Relaxed point defects in Ta5N6 (P63/mcm)

Each is one defect in a periodic cell, named by the atoms that it adds and removes. Nearby atoms may have rearranged, and its site needn't be the most stable one. Unless it was free, the lattice is the bulk crystal's, which may come from another functional.

Ru in place of one Ta atom (N48RuTa39), relaxed in r2SCAN:
88
Lattice="-10.3705 0 0 5.1852 -8.9811 0 0 0 10.4211" pbc="T T T"
Ta -2.769 -7.383 0
Ta 2.769 -7.383 0
Ru -5.185 -5.987 0
Ta 0 -6.042 0
Ta -5.185 -3.197 0
Ta 0 -2.994 0
Ta -7.73 -1.469 0
Ta -2.64 -1.469 0
N -1.8 -8.965 1.253
N 3.415 -8.966 1.254
N -4.303 -7.437 1.328
N 0.914 -7.43 1.253
N -6.882 -6.026 1.328
N -1.721 -6.032 1.254
N -4.371 -4.498 1.328
N 0.81 -4.492 1.255
N -6.879 -2.965 1.254
N -1.703 -2.946 1.255
N -4.299 -1.567 1.253
N -9.477 -1.543 1.255
Ta 1.677 -8.969 2.599
Ta -0.849 -7.535 2.599
Ta 4.343 -7.529 2.636
Ta -3.429 -5.946 2.636
Ta 1.729 -5.935 2.625
Ta -6.099 -4.487 2.636
Ta -0.913 -4.492 2.607
Ta -8.616 -3.035 2.607
Ta -3.412 -3.02 2.625
Ta -6.013 -1.458 2.599
Ta -0.841 -1.453 2.607
Ta -8.687 -0.025 2.625
N 0.873 -7.447 3.946
N -4.293 -1.523 3.946
N -6.95 -0.011 3.946
N -4.302 -7.473 3.954
N -1.702 -6.028 3.95
N 3.457 -6.01 3.954
N -4.34 -4.479 3.954
N 0.814 -4.486 3.95
N -1.7 -2.953 3.95
N -6.892 -2.95 3.95
N 0.885 -1.542 3.95
N -1.777 -0.003 3.95
Ta -2.611 -7.474 5.211
Ta 2.611 -7.474 5.211
Ta -5.185 -5.987 5.211
Ta 0 -6.003 5.211
Ta -5.185 -3.015 5.211
Ta 0 -2.994 5.211
Ta -7.764 -1.489 5.211
Ta -2.606 -1.489 5.211
N 4.302 -7.473 6.467
N -0.873 -7.447 6.475
N -3.457 -6.01 6.467
N 1.702 -6.028 6.471
N -6.03 -4.479 6.467
N -0.814 -4.486 6.471
N 1.7 -2.953 6.471
N -3.479 -2.95 6.471
N -6.077 -1.523 6.475
N -0.885 -1.542 6.471
N -8.593 -0.003 6.471
N -3.42 -0.011 6.475
Ta -1.677 -8.969 7.822
Ta -4.343 -7.529 7.785
Ta 0.849 -7.535 7.822
Ta -1.729 -5.935 7.796
Ta 3.429 -5.946 7.785
Ta -4.271 -4.487 7.785
Ta 0.913 -4.492 7.814
Ta -6.958 -3.02 7.796
Ta -1.755 -3.035 7.814
Ta -9.529 -1.453 7.814
Ta -4.357 -1.458 7.822
Ta -1.683 -0.025 7.796
N -6.067 -7.437 9.093
N -3.488 -6.026 9.093
N -6 -4.498 9.093
N -3.415 -8.966 9.167
N 1.8 -8.965 9.168
N -0.914 -7.43 9.168
N 1.721 -6.032 9.167
N -0.81 -4.492 9.166
N -3.491 -2.965 9.167
N -8.668 -2.946 9.166
N -6.071 -1.567 9.168
N -0.893 -1.543 9.166

Ru in place of one N atom (N47RuTa40), relaxed in r2SCAN:
88
Lattice="-10.3705 0 0 5.1852 -8.9811 0 0 0 10.4211" pbc="T T T"
Ta 2.605 -7.478 0.007
Ta -5.184 -5.994 0.005
Ta -0.009 -5.998 0.023
Ta -5.194 -2.983 0.023
Ta 0.002 -2.988 0.005
Ta -2.581 -1.503 0.007
N -4.293 -7.45 1.264
N 0.893 -7.45 1.272
N -1.702 -6.029 1.264
N 3.477 -6.022 1.276
N -4.355 -4.485 1.256
N 0.83 -4.496 1.256
N -6.887 -2.952 1.264
N -1.708 -2.959 1.276
N -9.478 -1.531 1.264
N -4.292 -1.531 1.272
N -6.936 0 1.278
N -1.769 0 1.27
Ta -6.019 -7.524 2.602
Ta -0.818 -7.524 2.601
Ta -3.417 -5.945 2.594
Ta 1.763 -5.941 2.608
Ta -6.085 -4.497 2.601
Ta -0.899 -4.484 2.601
Ta -8.603 -3.036 2.594
Ta -3.422 -3.04 2.608
Ta -6.003 -1.457 2.601
Ta -0.834 -1.457 2.602
Ta -8.667 0 2.597
Ta -3.493 0 2.615
N -4.303 -7.433 3.921
N 0.899 -7.442 3.947
N -1.679 -6 3.925
N -4.343 -4.503 3.932
N 0.842 -4.478 3.932
N -6.864 -2.981 3.925
N -4.286 -1.539 3.947
N 0.882 -1.548 3.921
N -6.907 0 3.934
N -6.871 -6.026 3.959
N -1.686 -2.955 3.959
N -1.758 0 3.96
Ta -2.482 -7.452 5.232
Ta 2.591 -7.467 5.202
Ta -5.124 -5.983 5.233
Ta 0.041 -5.943 5.21
Ta -5.144 -3.038 5.21
Ta 0.061 -2.998 5.233
Ta -7.667 -1.529 5.232
Ta -2.595 -1.514 5.202
Ru -9.417 0 5.818
N -0.855 -7.437 6.486
N 4.278 -7.428 6.494
N -3.461 -5.97 6.503
N 1.718 -6.029 6.495
N -5.991 -4.5 6.5
N -0.806 -4.481 6.5
N -3.468 -2.952 6.495
N 1.724 -3.011 6.503
N -0.908 -1.554 6.494
N -6.04 -1.544 6.486
N -3.402 0 6.478
Ta 0.833 -7.532 7.823
Ta -1.752 -5.939 7.823
Ta 3.428 -5.942 7.838
Ta -4.269 -4.47 7.845
Ta 0.916 -4.511 7.845
Ta -6.937 -3.042 7.823
Ta -1.758 -3.039 7.838
Ta -4.353 -1.449 7.823
Ta -6.912 0 7.772
Ta -4.372 -7.464 7.894
Ta 0.813 -1.517 7.894
Ta -1.694 0 7.851
N -8.645 0 9.123
N -0.897 -7.456 9.15
N 4.285 -7.458 9.185
N -3.447 -5.974 9.191
N 1.703 -6.04 9.173
N -6.009 -4.482 9.183
N -0.823 -4.499 9.183
N -8.632 -3.007 9.191
N -3.483 -2.941 9.173
N -6.082 -1.525 9.15
N -0.9 -1.523 9.185
N -3.424 0 9.165
Ta -2.597 -7.521 10.395
Ta -7.783 -1.46 10.395
